Relaxed crystal structures

NdSBr (P21/c), relaxed in PBE:
{"group": "P2_1/c", "cell": {"a": 7.118, "b": 7.105, "c": 7.034, "beta": 100.34}, "sites": [["Nd", "4e", 0.1804, 0.0347, 0.2911], ["S", "4e", 0.0507, 0.7419, 0.509], ["Br", "4e", 0.4218, 0.128, 0.699]]}

RbNdS2 (R-3m), relaxed in PBE:
{"group": "R-3m", "cell": {"a": 4.228, "c": 23.14}, "sites": [["Rb", "3a", 0, 0, 0], ["Nd", "3b", 0, 0, 0.5], ["S", "6c", 0, 0, 0.2325]]}

RbNd2CuS4 (Cmcm), relaxed in PBE:
{"group": "Cmcm", "cell": {"a": 4.099, "b": 14.182, "c": 14.101}, "sites": [["Rb", "4c", 0, 0.3944, 0.25], ["Nd", "8f", 0, 0.1345, 0.0615], ["Cu", "4c", 0, 0.6649, 0.25], ["S", "4c", 0, 0.0761, 0.25], ["S", "8f", 0, 0.76, 0.1129], ["S", "4b", 0, 0.5, 0]]}

NdTeI (Pmmn), relaxed in PBE:
{"group": "Pmmn", "origin": 2, "cell": {"a": 4.524, "b": 6.298, "c": 9.971}, "sites": [["Nd", "2b", 0.25, 0.75, 0.1257], ["Te", "2a", 0.25, 0.25, 0.0993], ["I", "2a", 0.25, 0.25, 0.6545]]}

NdTeCl (P4/nmm), relaxed in PBE:
{"group": "P4/nmm", "origin": 2, "cell": {"a": 4.479, "c": 8.264}, "sites": [["Nd", "2c", 0.25, 0.25, 0.2392], ["Te", "2c", 0.25, 0.25, 0.6338], ["Cl", "2a", 0.75, 0.25, 0]]}

RbAgNd2Se4 (Cmcm), relaxed in PBE:
{"group": "Cmcm", "cell": {"a": 4.333, "b": 14.636, "c": 15.108}, "sites": [["Rb", "4c", 0, 0.3831, 0.25], ["Nd", "8f", 0, 0.1321, 0.0661], ["Ag", "4c", 0, 0.6607, 0.25], ["Se", "4c", 0, 0.0581, 0.25], ["Se", "8f", 0, 0.7634, 0.1051], ["Se", "4b", 0, 0.5, 0]]}

NdCuS2 (P21/c), relaxed in PBE:
{"group": "P2_1/c", "cell": {"a": 6.527, "b": 7.213, "c": 6.903, "beta": 97.52}, "sites": [["Nd", "4e", 0.3089, 0.0501, 0.2], ["Cu", "4e", 0.0746, 0.6637, 0.0477], ["S", "4e", 0.0888, 0.3848, 0.2775], ["S", "4e", 0.5846, 0.2742, -0.0017]]}

NdTeBr (Pmmn), relaxed in PBE:
{"group": "Pmmn", "origin": 2, "cell": {"a": 4.432, "b": 6.296, "c": 9.05}, "sites": [["Nd", "2b", 0.25, 0.75, 0.141], ["Te", "2a", 0.25, 0.25, 0.1135], ["Br", "2a", 0.25, 0.25, 0.6476]]}

NaNdTe2 (Fd-3m), relaxed in PBE:
{"group": "Fd-3m", "origin": 2, "cell": {"a": 12.934}, "sites": [["Na", "16c", 0, 0, 0], ["Nd", "16d", 0.5, 0.5, 0.5], ["Te", "32e", 0.2533, 0.2533, 0.2533]]}

NaNdSe2 (R-3m), relaxed in PBE:
{"group": "R-3m", "cell": {"a": 4.281, "c": 21.06}, "sites": [["Na", "3a", 0, 0, 0], ["Nd", "3b", 0, 0, 0.5], ["Se", "6c", 0, 0, 0.2454]]}

NaNdSe2 (Fd-3m), relaxed in PBE:
{"group": "Fd-3m", "origin": 2, "cell": {"a": 12.12}, "sites": [["Na", "16c", 0, 0, 0], ["Nd", "16d", 0.5, 0.5, 0.5], ["Se", "32e", 0.2545, 0.2545, 0.2545]]}

NdScSe3 (Pnma), relaxed in PBE:
{"group": "Pnma", "cell": {"a": 7.504, "b": 10.032, "c": 6.768}, "sites": [["Nd", "4c", 0.1066, 0.25, 0.9569], ["Sc", "4b", 0, 0, 0.5], ["Se", "4c", 0.4648, 0.25, 0.1348], ["Se", "8d", 0.3164, 0.0637, 0.6729]]}
